Relaxed point defects in SrSiAlN3 (Cc)

Each is one defect in a periodic cell, named by the atoms that it adds and removes. Nearby atoms may have rearranged, and its site needn't be the most stable one. Unless it was free, the lattice is the bulk crystal's, which may come from another functional.

Al in place of one N atom (Al13N35Si12Sr12, charge +1, atomic moments summing to 0.4 μB), loosely relaxed in r2SCAN:
72
Lattice="9.8647 0 0.0173 4.9324 -8.6437 0.0087 0.0359 0 -10.3156" pbc="T T T"
N 9.841 -1.712 -10.297
Sr 4.932 -7.505 -10.23
N 7.332 -6.482 -9.673
N 2.404 -3.581 -9.616
N 7.296 -0.717 -9.644
N 12.448 -6.326 -9.512
N 7.581 -3.475 -9.494
N 2.709 -0.597 -9.504
Sr 5.027 -3.708 -7.96
N 9.843 -3.867 -7.859
Al 6.702 -0.861 -7.876
Al 7.055 -6.63 -7.85
Si 12.737 -6.493 -7.779
Si 8.183 -3.671 -7.826
Al 11.629 -3.667 -7.841
N 4.918 -1.24 -7.818
Si 3.265 -0.856 -7.827
Sr 9.893 -6.762 -7.735
Sr 9.888 -1.097 -7.706
N 12.024 -7.896 -7.08
Al 4.935 -6.343 -6.969
N 7.531 -5.025 -7.002
N 2.359 -2.108 -7.047
N 7.857 -8.036 -6.93
N 7.615 -2.243 -6.925
N 12.125 -5.137 -6.794
N 4.857 -4.915 -5.605
Si 3.124 -4.998 -5.271
Al 6.752 -4.985 -5.31
Al 1.823 -2.065 -5.255
Si 8.171 -7.805 -5.2
Al 11.642 -7.781 -5.238
Sr 9.864 -4.66 -5.233
Si 8.121 -2.075 -5.222
Sr 4.945 -1.796 -5.199
N 9.84 -7.484 -5.063
N 9.834 -1.879 -5.138
Sr 4.956 -7.976 -4.723
N 7.222 -6.56 -4.454
N 7.313 -0.747 -4.481
N 2.507 -3.627 -4.435
N 2.681 -0.641 -4.358
N 12.596 -6.422 -4.297
N 7.518 -3.527 -4.342
Al 11.656 -3.759 -2.677
Si 8.112 -3.748 -2.659
Si 3.206 -0.876 -2.668
Al 6.708 -0.879 -2.699
Sr 9.868 -6.798 -2.584
Al 6.721 -6.646 -2.637
Si 13.052 -6.624 -2.586
Sr 4.919 -4.01 -2.618
N 9.813 -4.028 -2.627
N 4.889 -1.227 -2.635
N 4.883 -6.911 -2.455
Sr 9.866 -1.209 -2.452
N 12.154 -7.909 -1.889
N 7.259 -5.025 -1.896
N 2.316 -2.145 -1.889
N 7.657 -8.043 -1.776
N 7.624 -2.271 -1.763
N 12.531 -5.141 -1.742
Si 8.138 -7.799 -0.084
Al 11.603 -7.776 -0.108
Si 3.17 -4.884 -0.077
Al 6.696 -4.888 -0.121
Al 1.775 -1.993 -0.089
Si 8.111 -2.018 -0.058
Sr 4.917 -1.752 -0.108
N 9.806 -7.502 0.005
Sr 9.858 -4.675 -0.017
N 4.866 -4.627 -0.042

Al in place of one N atom (Al13N35Si12Sr12, charge +5, atomic moments summing to 0.4 μB), loosely relaxed in r2SCAN:
72
Lattice="9.8647 0 0.0173 4.9324 -8.6437 0.0087 0.0359 0 -10.3156" pbc="T T T"
N 9.822 -7.387 -10.266
N 5.119 -4.681 -10.147
N 2.505 -3.602 -9.587
N 7.335 -0.732 -9.627
N 12.685 -6.394 -9.451
N 7.735 -3.537 -9.522
N 2.688 -0.54 -9.506
Al 6.113 -5.619 -8.852
N 5.062 -6.813 -7.793
Si 13.139 -6.585 -7.754
Al 11.664 -3.773 -7.807
Si 8.186 -3.731 -7.826
N 4.961 -1.053 -7.779
Si 3.269 -0.834 -7.816
Al 6.802 -0.848 -7.824
Sr 9.94 -6.87 -7.683
N 9.841 -4.108 -7.72
Sr 9.954 -1.076 -7.746
Sr 4.724 -3.566 -7.575
N 7.088 -5.013 -7.297
N 2.416 -2.153 -7.08
N 12.359 -7.912 -6.97
N 7.751 -8.104 -6.866
N 12.594 -5.15 -6.875
N 7.65 -2.295 -6.94
Al 6.638 -6.731 -6.767
Al 6.657 -4.747 -5.251
Al 1.838 -2.012 -5.276
Si 8.197 -2.031 -5.262
Si 8.195 -7.861 -5.174
Al 11.655 -7.754 -5.194
Si 3.215 -4.901 -5.198
Sr 10.003 -4.674 -5.153
N 4.883 -4.487 -5.176
N 9.876 -1.737 -5.209
N 9.837 -7.457 -5.071
Sr 5.004 -1.684 -5.125
Sr 4.666 -7.81 -5.011
N 7.035 -6.561 -4.807
N 2.371 -3.605 -4.438
N 7.726 -3.509 -4.413
N 7.34 -0.748 -4.434
N 12.542 -6.348 -4.269
N 2.715 -0.623 -4.305
Al 6.634 -6.688 -2.809
Sr 4.795 -3.845 -2.741
Si 8.191 -3.804 -2.75
N 4.87 -7.056 -2.603
Sr 9.928 -6.822 -2.554
Si 13.081 -6.63 -2.592
N 9.856 -4.051 -2.565
Al 11.686 -3.774 -2.638
Sr 9.932 -1.244 -2.625
N 4.917 -1.142 -2.558
Si 3.236 -0.871 -2.639
Al 6.731 -0.88 -2.636
N 7.219 -5.08 -2.131
N 2.384 -2.158 -1.873
N 7.635 -7.992 -1.812
N 12.198 -7.911 -1.822
N 12.669 -5.135 -1.685
N 7.489 -2.455 -1.666
Al 6.753 -4.222 -0.615
Si 8.19 -7.874 -0.163
Sr 4.844 -7.816 -0.173
Al 1.821 -2.028 -0.105
Al 11.657 -7.744 -0.047
Si 3.275 -4.936 -0.015
Sr 9.98 -4.647 0.005
Si 8.181 -2.023 -0.033
N 9.855 -1.77 -0.023
Sr 4.943 -1.729 -0.009

Al in place of one N atom (Al13N35Si12Sr12, charge -1, atomic moments summing to 0.4 μB), loosely relaxed in r2SCAN:
72
Lattice="9.8647 0 0.0173 4.9324 -8.6437 0.0087 0.0359 0 -10.3156" pbc="T T T"
Sr 4.78 -1.712 -10.301
Sr 4.755 -7.545 -10.202
N 2.427 -3.545 -9.669
N 7.132 -0.835 -9.675
N 7.101 -6.502 -9.643
N 7.744 -3.546 -9.483
Al 12.265 -6.082 -9.416
N 2.561 -0.59 -9.435
Al 6.74 -6.67 -7.789
Sr 4.923 -4.057 -7.808
Si 8.178 -3.76 -7.784
Al 11.681 -3.808 -7.822
Si 3.186 -0.861 -7.783
Al 6.708 -0.904 -7.823
Sr 9.914 -6.91 -7.714
N 9.858 -4.03 -7.679
N 4.873 -1.183 -7.733
Sr 9.89 -1.121 -7.709
N 4.975 -7.03 -7.483
Si 13.155 -6.7 -7.496
N 7.287 -5.044 -7.056
N 2.315 -2.152 -7.052
N 7.692 -8.031 -6.891
N 12.235 -8.025 -6.87
N 7.645 -2.293 -6.917
N 12.598 -5.129 -6.754
Al 6.737 -4.911 -5.27
Al 1.767 -1.998 -5.268
Si 8.145 -7.78 -5.193
Sr 9.969 -4.702 -5.171
Si 8.141 -2.051 -5.213
Sr 4.895 -1.805 -5.214
Al 11.645 -7.803 -5.135
Sr 4.957 -7.654 -5.058
N 9.827 -7.452 -5.084
Si 3.262 -4.864 -5.139
N 4.941 -4.53 -5.131
N 9.818 -1.697 -5.129
N 2.352 -3.56 -4.479
N 7.225 -6.524 -4.449
N 7.702 -3.551 -4.352
N 7.218 -0.82 -4.443
N 12.62 -6.378 -4.317
N 2.689 -0.613 -4.349
Sr 5.138 -3.807 -2.672
Si 8.211 -3.753 -2.662
Al 11.689 -3.68 -2.697
Al 6.673 -0.877 -2.685
Sr 9.742 -6.797 -2.552
Al 6.666 -6.637 -2.644
Si 13.08 -6.563 -2.621
N 9.887 -4.055 -2.578
N 4.853 -1.156 -2.585
Si 3.169 -0.842 -2.649
N 4.871 -6.983 -2.488
Sr 9.848 -1.042 -2.527
N 12.079 -7.853 -1.98
N 2.929 -4.955 -1.974
N 7.37 -5.063 -1.901
N 2.261 -2.082 -1.877
N 7.533 -8.045 -1.769
N 7.634 -2.288 -1.79
Si 3.461 -4.642 -0.315
Al 11.409 -7.928 -0.23
N 5.073 -4.16 -0.191
Si 7.943 -7.802 -0.057
Al 6.75 -4.84 -0.14
Si 8.069 -2.064 -0.064
Al 1.681 -1.968 -0.094
N 9.615 -7.607 -0.03
Sr 9.821 -4.658 -0.014
N 9.738 -1.672 0.014

Al in place of one Sr atom (Al13N36Si12Sr11, charge +1), loosely relaxed in r2SCAN:
72
Lattice="9.8647 0 0.0173 4.9324 -8.6437 0.0087 0.0359 0 -10.3156" pbc="T T T"
N 4.915 -4.708 -10.279
N 9.84 -1.83 -10.274
N 9.793 -7.396 -10.243
Al 4.996 -6.636 -10.019
N 6.993 -6.605 -9.776
N 12.744 -6.453 -9.601
N 2.371 -3.63 -9.625
N 7.211 -0.793 -9.643
N 7.651 -3.538 -9.496
N 2.762 -0.655 -9.506
N 4.924 -6.946 -8.02
Al 6.755 -6.667 -7.871
Sr 9.895 -1.028 -7.877
Si 13.092 -6.644 -7.837
Si 8.18 -3.765 -7.798
Al 11.668 -3.76 -7.811
Si 3.238 -0.875 -7.803
Al 6.74 -0.9 -7.83
Sr 9.91 -6.857 -7.686
N 9.857 -4.117 -7.736
Sr 4.979 -3.919 -7.716
N 4.921 -1.184 -7.707
N 7.276 -5.064 -7.074
N 2.328 -2.143 -7.07
N 12.25 -7.913 -7.042
N 7.656 -8.025 -6.927
N 12.623 -5.184 -6.937
N 7.685 -2.287 -6.937
Al 6.726 -4.929 -5.254
Al 1.777 -2.014 -5.272
Si 8.141 -7.793 -5.195
Al 11.663 -7.769 -5.215
Sr 4.944 -7.671 -5.213
Si 3.241 -4.941 -5.223
Sr 9.877 -4.662 -5.155
N 4.916 -4.598 -5.183
Si 8.161 -2.024 -5.225
Sr 4.95 -1.828 -5.166
N 9.829 -7.413 -5.128
N 9.834 -1.671 -5.13
N 2.322 -3.662 -4.508
N 7.231 -0.764 -4.496
N 7.155 -6.57 -4.434
N 7.651 -3.517 -4.366
N 2.752 -0.652 -4.373
N 12.713 -6.433 -4.288
Si 8.153 -3.724 -2.668
Al 11.616 -3.731 -2.696
Si 3.222 -0.89 -2.667
Al 6.687 -0.893 -2.696
Sr 9.829 -6.799 -2.558
Al 6.686 -6.666 -2.581
N 9.818 -4.086 -2.593
Sr 4.928 -3.959 -2.628
N 4.888 -1.275 -2.574
Si 13.06 -6.638 -2.523
Sr 9.862 -0.948 -2.383
N 4.868 -6.93 -2.096
N 12.062 -7.897 -1.925
N 7.247 -5.002 -1.922
N 2.29 -2.135 -1.907
N 7.692 -8.055 -1.797
N 12.537 -5.111 -1.757
N 7.642 -2.263 -1.769
Al 6.741 -4.848 -0.158
Si 8.076 -7.827 -0.087
Al 11.617 -7.811 -0.113
Si 3.151 -4.882 -0.109
Al 1.764 -2.008 -0.104
Si 8.113 -2.041 -0.062
Sr 9.881 -4.621 -0.024
Sr 4.91 -1.825 -0.005

Si in place of one N atom (Al12N35Si13Sr12, charge +1), loosely relaxed in r2SCAN:
72
Lattice="9.8647 0 0.0173 4.9324 -8.6437 0.0087 0.0359 0 -10.3156" pbc="T T T"
Sr 4.94 -7.509 -10.263
N 9.839 -1.689 -10.293
N 7.292 -6.485 -9.65
N 2.399 -3.579 -9.613
N 7.278 -0.717 -9.642
N 12.518 -6.338 -9.488
N 7.596 -3.473 -9.482
N 2.713 -0.591 -9.5
N 9.858 -3.835 -7.852
Sr 5.03 -3.717 -7.947
Al 6.695 -0.849 -7.87
Al 7.022 -6.555 -7.822
Si 8.2 -3.653 -7.814
Al 11.64 -3.657 -7.837
N 4.909 -1.203 -7.796
Si 3.253 -0.836 -7.817
Sr 9.874 -6.77 -7.728
Si 12.758 -6.497 -7.748
Sr 9.897 -1.075 -7.681
N 12.01 -7.882 -7.086
Si 4.921 -6.398 -6.995
N 7.587 -5.01 -6.972
N 2.365 -2.1 -7.038
N 7.79 -8.013 -6.931
N 7.615 -2.23 -6.918
N 12.154 -5.133 -6.804
N 4.862 -4.979 -5.674
Si 3.127 -5.009 -5.276
Al 6.76 -4.99 -5.312
Si 8.155 -7.799 -5.2
Al 11.639 -7.781 -5.24
Sr 9.862 -4.66 -5.238
Al 1.829 -2.064 -5.247
Si 8.118 -2.072 -5.213
Sr 4.943 -1.771 -5.191
N 9.83 -7.499 -5.077
N 9.835 -1.892 -5.128
Sr 4.957 -7.969 -4.713
N 7.314 -0.741 -4.472
N 7.234 -6.548 -4.437
N 2.55 -3.624 -4.433
N 12.581 -6.415 -4.291
N 7.5 -3.524 -4.333
N 2.676 -0.634 -4.348
Al 11.665 -3.756 -2.676
Si 8.115 -3.745 -2.654
Si 3.203 -0.864 -2.656
Al 6.711 -0.87 -2.687
Sr 9.863 -6.798 -2.584
Al 6.723 -6.634 -2.629
Si 13.049 -6.612 -2.579
Sr 4.928 -3.995 -2.598
N 9.819 -4.021 -2.636
N 4.888 -1.205 -2.619
Sr 9.867 -1.209 -2.463
N 4.882 -6.879 -2.45
N 12.159 -7.9 -1.876
N 7.276 -5.023 -1.879
N 2.315 -2.139 -1.886
N 7.65 -8.032 -1.76
N 7.626 -2.267 -1.757
N 12.526 -5.137 -1.727
Si 8.132 -7.782 -0.068
Al 11.605 -7.76 -0.092
Si 3.186 -4.873 -0.068
Al 6.696 -4.875 -0.112
N 4.874 -4.581 -0.054
Al 1.773 -1.984 -0.084
Si 8.11 -2.008 -0.051
Sr 4.91 -1.745 -0.088
N 9.803 -7.456 0.017
Sr 9.863 -4.654 -0.015

Si in place of one N atom (Al12N35Si13Sr12, charge +3), loosely relaxed in r2SCAN:
72
Lattice="9.8647 0 0.0173 4.9324 -8.6437 0.0087 0.0359 0 -10.3156" pbc="T T T"
N 9.854 -1.73 -10.279
N 7.236 -6.528 -9.691
N 2.256 -3.667 -9.583
N 7.332 -0.702 -9.625
N 12.598 -6.378 -9.467
N 7.551 -3.459 -9.525
N 2.741 -0.613 -9.505
Sr 4.585 -3.489 -7.986
Al 7.067 -6.775 -7.907
Si 7.983 -3.71 -7.851
Al 6.784 -0.85 -7.85
Si 12.895 -6.4 -7.768
Al 11.432 -3.731 -7.819
N 4.961 -1.065 -7.767
Si 3.263 -0.829 -7.829
Sr 10.035 -6.904 -7.71
N 9.625 -4.152 -7.711
Sr 9.846 -1.084 -7.728
N 6.893 -5.017 -7.186
N 2.347 -2.14 -7.107
N 12.43 -7.891 -7.017
Si 5.171 -5.936 -7.019
N 7.832 -8.04 -6.901
N 7.594 -2.27 -6.907
N 12.163 -5.137 -6.793
N 4.821 -5.008 -5.535
Al 1.85 -2.06 -5.274
Si 8.219 -7.819 -5.189
Al 11.727 -7.801 -5.218
Si 3.072 -5.006 -5.223
Al 6.737 -4.959 -5.234
Si 8.162 -2.082 -5.229
N 9.867 -1.872 -5.182
Sr 5.023 -1.747 -5.16
N 9.907 -7.548 -5.135
Sr 9.901 -4.707 -5.13
Sr 4.969 -7.873 -4.894
N 7.322 -6.525 -4.474
N 7.372 -0.756 -4.463
N 2.504 -3.621 -4.419
N 7.551 -3.534 -4.358
N 2.71 -0.64 -4.361
N 12.552 -6.413 -4.267
Al 6.747 -6.636 -2.655
Si 3.228 -0.88 -2.661
Al 6.756 -0.876 -2.688
Sr 9.922 -6.849 -2.587
Si 13.074 -6.632 -2.589
Sr 4.886 -3.968 -2.562
N 9.814 -4.034 -2.61
Si 8.113 -3.753 -2.637
Al 11.657 -3.769 -2.641
N 4.923 -1.185 -2.633
N 4.909 -6.919 -2.549
Sr 9.896 -1.228 -2.529
N 12.216 -7.923 -1.856
N 7.225 -5.013 -1.879
N 2.363 -2.163 -1.871
N 7.667 -8.043 -1.785
N 7.641 -2.267 -1.763
N 12.53 -5.17 -1.727
Si 8.145 -7.803 -0.103
Al 11.638 -7.759 -0.092
Sr 4.883 -7.63 -0.086
Si 3.141 -4.894 -0.068
Al 6.621 -4.871 -0.099
Al 1.778 -2.028 -0.081
Si 8.127 -2.014 -0.065
Sr 5.009 -1.693 -0.134
N 9.819 -7.457 0.009
Sr 9.753 -4.704 -0.023
N 4.814 -4.532 -0.004

Si in place of one N atom (Al12N35Si13Sr12, charge +5), loosely relaxed in r2SCAN:
72
Lattice="9.8647 0 0.0173 4.9324 -8.6437 0.0087 0.0359 0 -10.3156" pbc="T T T"
N 9.792 -7.374 -10.259
Si 3.29 -4.95 -10.292
N 5.109 -4.826 -9.995
N 7.338 -0.732 -9.655
N 2.516 -3.595 -9.574
N 7.757 -3.508 -9.608
N 2.695 -0.536 -9.497
N 12.638 -6.398 -9.433
Si 6.101 -5.837 -8.871
Si 8.169 -3.739 -7.904
N 5.061 -6.822 -7.806
Al 11.666 -3.767 -7.798
N 4.956 -1.054 -7.781
Sr 9.955 -1.09 -7.773
Al 6.798 -0.854 -7.847
Si 3.262 -0.835 -7.816
Sr 9.917 -6.862 -7.701
Si 13.098 -6.58 -7.749
N 9.824 -4.12 -7.734
Sr 4.777 -3.577 -7.581
N 7.032 -5.064 -7.487
N 2.412 -2.151 -7.072
N 12.352 -7.915 -6.979
N 7.628 -2.33 -6.965
N 7.737 -8.104 -6.852
N 12.613 -5.138 -6.868
Al 6.655 -6.707 -6.733
Al 1.833 -2.002 -5.279
Si 8.188 -2.032 -5.282
Si 8.203 -7.868 -5.172
Al 11.648 -7.738 -5.205
Si 3.216 -4.884 -5.184
N 9.868 -1.734 -5.226
N 9.834 -7.437 -5.077
Al 6.63 -4.74 -5.121
Sr 9.994 -4.659 -5.139
N 4.883 -4.465 -5.141
Sr 4.994 -1.678 -5.133
Sr 4.653 -7.822 -5.023
N 7.044 -6.547 -4.819
N 7.327 -0.733 -4.481
N 2.363 -3.591 -4.434
N 7.736 -3.496 -4.404
N 12.545 -6.333 -4.271
N 2.706 -0.61 -4.29
Al 6.627 -6.678 -2.793
Sr 4.833 -3.775 -2.675
Si 8.194 -3.735 -2.712
Al 6.76 -0.838 -2.669
N 4.867 -7.046 -2.615
Si 13.081 -6.603 -2.593
N 9.861 -4.067 -2.555
Al 11.697 -3.768 -2.628
Sr 9.977 -1.239 -2.629
N 4.931 -1.105 -2.559
Si 3.246 -0.851 -2.624
Sr 9.913 -6.818 -2.547
N 7.187 -5.031 -2.134
N 2.422 -2.158 -1.86
N 7.616 -7.978 -1.795
N 12.172 -7.859 -1.831
N 7.624 -2.309 -1.778
N 12.718 -5.106 -1.664
Al 6.804 -4.602 -0.435
Sr 4.795 -7.852 -0.209
Si 8.139 -7.825 -0.126
Al 11.622 -7.745 -0.054
Al 1.839 -2.012 -0.096
Si 8.191 -2.014 -0.111
Sr 10.008 -4.635 0.001
N 9.877 -1.764 -0.026
Sr 4.968 -1.738 -0.011

Si in place of one N atom (Al12N35Si13Sr12, charge +7), loosely relaxed in r2SCAN:
72
Lattice="9.8647 0 0.0173 4.9324 -8.6437 0.0087 0.0359 0 -10.3156" pbc="T T T"
N 9.842 -7.366 -10.286
Sr 5.054 -1.804 -10.284
N 5.178 -4.796 -10.059
N 2.538 -3.596 -9.585
N 7.775 -3.467 -9.567
N 7.359 -0.719 -9.619
N 2.708 -0.505 -9.532
N 12.661 -6.398 -9.437
Si 5.838 -5.569 -8.714
Si 8.184 -3.709 -7.9
N 5.03 -6.76 -7.806
Al 11.649 -3.765 -7.809
Sr 9.935 -1.087 -7.751
N 4.948 -1.019 -7.787
Al 6.797 -0.853 -7.826
Si 3.256 -0.805 -7.822
Sr 9.933 -6.875 -7.699
Si 13.054 -6.575 -7.739
N 9.82 -4.121 -7.733
N 7.047 -5.081 -7.624
Sr 4.689 -3.444 -7.449
N 2.399 -2.134 -7.103
N 12.368 -7.927 -6.965
N 7.72 -8.084 -6.873
N 12.582 -5.139 -6.865
N 7.598 -2.347 -6.935
Al 6.669 -6.679 -6.75
Al 1.835 -2.014 -5.289
Si 8.19 -2.041 -5.265
Si 8.211 -7.877 -5.186
Al 11.666 -7.756 -5.192
Si 3.195 -4.917 -5.179
Sr 9.99 -4.661 -5.159
N 4.875 -4.51 -5.155
N 9.868 -1.754 -5.233
N 9.846 -7.47 -5.092
Sr 5.028 -1.637 -5.087
Sr 4.674 -7.829 -5.021
Al 6.604 -4.765 -4.981
N 7.06 -6.55 -4.834
N 2.37 -3.605 -4.44
N 7.727 -3.498 -4.377
N 7.343 -0.751 -4.437
N 12.546 -6.357 -4.257
N 2.711 -0.622 -4.312
Al 6.642 -6.701 -2.788
Sr 4.753 -3.788 -2.713
Si 8.204 -3.793 -2.722
Si 3.24 -0.882 -2.655
N 4.887 -7.061 -2.61
Sr 9.971 -6.807 -2.588
Si 13.099 -6.643 -2.591
N 9.859 -4.067 -2.554
Al 11.68 -3.775 -2.644
Sr 9.943 -1.255 -2.643
Al 6.745 -0.878 -2.636
N 4.92 -1.126 -2.529
N 7.205 -5.081 -2.12
N 2.404 -2.17 -1.882
N 7.65 -7.993 -1.824
N 12.22 -7.918 -1.819
N 12.696 -5.137 -1.677
N 7.495 -2.445 -1.667
Al 6.819 -4.228 -0.589
Si 8.321 -8.022 -0.264
Sr 4.849 -7.851 -0.208
Al 11.67 -7.758 -0.057
Al 1.841 -2.022 -0.119
Si 8.217 -1.984 -0.06
Si 3.208 -4.964 -0.008
Sr 9.986 -4.649 -0.01
N 9.89 -1.746 -0.041

Si in place of one N atom (Al12N35Si13Sr12, charge -1), loosely relaxed in r2SCAN:
72
Lattice="9.8647 0 0.0173 4.9324 -8.6437 0.0087 0.0359 0 -10.3156" pbc="T T T"
Sr 4.765 -1.784 -10.287
Sr 4.87 -7.535 -10.241
N 2.488 -3.391 -9.666
N 7.102 -0.895 -9.675
N 7.176 -6.493 -9.632
N 7.757 -3.567 -9.5
Si 12.269 -6.245 -9.437
N 2.574 -0.554 -9.439
Al 11.712 -3.825 -7.872
Al 6.748 -6.657 -7.799
Sr 4.963 -4.014 -7.767
Si 8.195 -3.767 -7.799
Si 3.184 -0.858 -7.781
Al 6.707 -0.903 -7.828
Sr 9.902 -6.893 -7.745
N 9.878 -4.037 -7.705
N 4.873 -1.173 -7.724
Sr 9.898 -1.122 -7.718
N 4.96 -6.975 -7.554
Si 13.138 -6.663 -7.527
N 2.319 -2.155 -7.05
N 7.3 -5.038 -7.048
N 7.671 -8.029 -6.889
N 12.246 -8.002 -6.896
N 7.653 -2.294 -6.932
N 12.63 -5.115 -6.761
Al 6.748 -4.908 -5.258
Al 1.772 -2.001 -5.269
Si 8.144 -7.781 -5.2
Al 11.643 -7.801 -5.155
Sr 9.97 -4.701 -5.184
Si 8.142 -2.053 -5.227
Sr 4.885 -1.816 -5.193
Sr 4.964 -7.63 -5.094
N 9.827 -7.455 -5.101
Si 3.266 -4.865 -5.139
N 4.948 -4.543 -5.109
N 9.819 -1.694 -5.138
N 7.23 -6.525 -4.453
N 2.361 -3.567 -4.462
N 7.211 -0.821 -4.462
N 7.707 -3.546 -4.359
N 2.693 -0.611 -4.354
N 12.604 -6.372 -4.311
Al 6.669 -6.641 -2.657
Si 8.187 -3.764 -2.664
Al 11.663 -3.691 -2.687
Al 6.659 -0.907 -2.7
Si 3.159 -0.845 -2.654
Sr 9.762 -6.805 -2.558
Si 13.062 -6.579 -2.615
N 9.862 -4.07 -2.582
Sr 5.072 -3.877 -2.624
N 4.84 -1.195 -2.58
Sr 9.807 -1.042 -2.554
N 4.864 -6.965 -2.512
N 12.09 -7.893 -1.993
N 7.322 -5.057 -1.907
N 12.702 -5.002 -1.873
N 2.227 -2.072 -1.902
N 7.546 -8.038 -1.765
N 7.62 -2.302 -1.792
Al 11.457 -7.996 -0.238
Si 3.321 -4.647 -0.21
Si 7.996 -7.792 -0.057
N 9.668 -7.619 -0.055
Al 6.746 -4.861 -0.125
N 4.995 -4.348 -0.101
Si 8.072 -2.078 -0.07
Al 1.683 -1.907 -0.112
Sr 9.89 -4.662 -0.008
N 9.733 -1.648 0.002

Si in place of one N atom (Al12N35Si13Sr12, charge -3), loosely relaxed in r2SCAN:
72
Lattice="9.8647 0 0.0173 4.9324 -8.6437 0.0087 0.0359 0 -10.3156" pbc="T T T"
N 9.849 -1.783 -10.274
Sr 4.948 -7.543 -10.151
N 7.423 -6.443 -9.692
N 7.272 -0.738 -9.661
N 2.376 -3.575 -9.64
N 12.425 -6.307 -9.523
N 7.601 -3.484 -9.509
N 2.753 -0.609 -9.538
Al 6.993 -6.626 -7.863
Al 6.667 -0.88 -7.875
Sr 9.876 -6.645 -7.81
Si 12.823 -6.598 -7.787
Sr 4.965 -4.075 -7.758
N 9.841 -3.967 -7.811
Si 8.155 -3.687 -7.82
Al 11.661 -3.687 -7.838
N 4.912 -1.413 -7.831
Si 3.295 -0.872 -7.836
Sr 9.893 -1.263 -7.684
Si 4.945 -7.155 -7.276
N 11.818 -7.847 -7.153
N 2.341 -2.095 -7.051
N 7.982 -7.994 -6.989
N 7.423 -5.003 -7.022
N 12.381 -5.109 -6.868
N 7.634 -2.239 -6.925
Al 11.645 -7.737 -5.29
Al 6.651 -4.976 -5.294
Si 8.203 -7.763 -5.233
Si 3.209 -4.931 -5.233
Sr 9.842 -4.648 -5.182
N 4.868 -4.456 -5.166
Al 1.793 -2.018 -5.242
Si 8.126 -2.039 -5.205
Sr 4.96 -1.812 -5.233
N 9.823 -1.865 -5.074
N 9.855 -7.369 -5.032
Sr 4.954 -7.986 -4.704
N 7.268 -6.521 -4.451
N 2.318 -3.641 -4.472
N 7.212 -0.738 -4.54
N 7.576 -3.513 -4.352
N 2.781 -0.629 -4.419
N 12.609 -6.388 -4.313
Al 6.709 -6.622 -2.656
Si 8.115 -3.715 -2.67
Al 11.603 -3.717 -2.692
Al 6.708 -0.855 -2.726
Si 3.217 -0.85 -2.698
Sr 9.885 -6.791 -2.575
Si 13.072 -6.604 -2.608
N 9.793 -4.07 -2.577
Sr 4.899 -3.963 -2.631
N 4.896 -1.2 -2.595
N 4.887 -6.821 -2.398
Sr 9.856 -0.934 -2.322
N 12.151 -7.888 -1.913
N 7.216 -4.975 -1.913
N 2.317 -2.117 -1.924
N 7.676 -8.016 -1.801
N 12.512 -5.109 -1.759
N 7.627 -2.242 -1.779
Si 8.164 -7.798 -0.101
Al 11.62 -7.782 -0.115
Si 3.157 -4.887 -0.087
Al 6.678 -4.892 -0.129
Al 1.777 -1.983 -0.117
Si 8.12 -2.016 -0.073
N 9.83 -7.519 0.004
Sr 9.844 -4.655 -0.044
N 4.852 -4.621 -0.001
Sr 4.941 -1.851 -0.039

Si in place of one N atom (Al12N35Si13Sr12, charge +2, atomic moments summing to 0.5 μB), loosely relaxed in r2SCAN:
72
Lattice="9.8647 0 0.0173 4.9324 -8.6437 0.0087 0.0359 0 -10.3156" pbc="T T T"
N 9.832 -7.462 -10.297
N 7.258 -6.512 -9.643
N 2.391 -3.599 -9.613
N 7.293 -0.719 -9.643
N 12.533 -6.356 -9.482
N 7.586 -3.48 -9.486
N 2.71 -0.608 -9.499
Sr 5.018 -3.611 -7.967
Al 6.728 -0.85 -7.869
Al 7.048 -6.587 -7.824
Si 12.742 -6.488 -7.759
N 9.846 -3.838 -7.844
Si 8.184 -3.667 -7.823
Al 11.632 -3.675 -7.842
N 4.923 -1.131 -7.794
Si 3.248 -0.845 -7.822
Sr 9.892 -6.832 -7.715
Sr 9.903 -1.138 -7.72
N 12.13 -7.907 -7.047
Si 4.927 -6.254 -7.045
N 7.551 -5.024 -6.989
N 2.404 -2.135 -7.041
N 7.744 -8.04 -6.916
N 7.597 -2.249 -6.92
N 12.126 -5.154 -6.802
N 4.848 -5.028 -5.694
Si 3.092 -5.016 -5.271
Al 6.776 -4.991 -5.305
Al 1.833 -2.069 -5.254
Si 8.148 -7.814 -5.193
Al 11.644 -7.794 -5.222
Sr 9.856 -4.663 -5.239
Si 8.118 -2.076 -5.22
N 9.837 -1.879 -5.152
Sr 4.946 -1.753 -5.177
N 9.83 -7.522 -5.107
Sr 4.943 -7.928 -4.795
N 7.322 -0.748 -4.467
N 7.23 -6.557 -4.447
N 2.547 -3.63 -4.434
N 12.576 -6.423 -4.294
N 7.502 -3.531 -4.339
N 2.668 -0.64 -4.344
Si 8.11 -3.759 -2.653
Al 11.664 -3.773 -2.673
Si 3.199 -0.874 -2.656
Al 6.716 -0.878 -2.687
Sr 9.857 -6.811 -2.585
Al 6.718 -6.648 -2.638
Si 13.048 -6.626 -2.586
Sr 4.924 -3.983 -2.577
N 9.816 -4.033 -2.645
N 4.888 -1.199 -2.627
N 4.88 -6.917 -2.498
Sr 9.872 -1.233 -2.5
N 12.159 -7.908 -1.875
N 7.264 -5.038 -1.879
N 2.327 -2.159 -1.889
N 7.639 -8.046 -1.758
N 7.617 -2.28 -1.761
N 12.54 -5.151 -1.728
Si 8.123 -7.794 -0.069
Al 11.604 -7.766 -0.097
Si 3.188 -4.885 -0.066
Al 6.69 -4.891 -0.107
Al 1.775 -2.004 -0.096
Si 8.11 -2.021 -0.062
Sr 4.92 -1.715 -0.116
Sr 4.891 -7.577 -0.015
Sr 9.854 -4.661 -0.016
N 4.873 -4.594 -0.026
N 9.805 -1.713 0.004
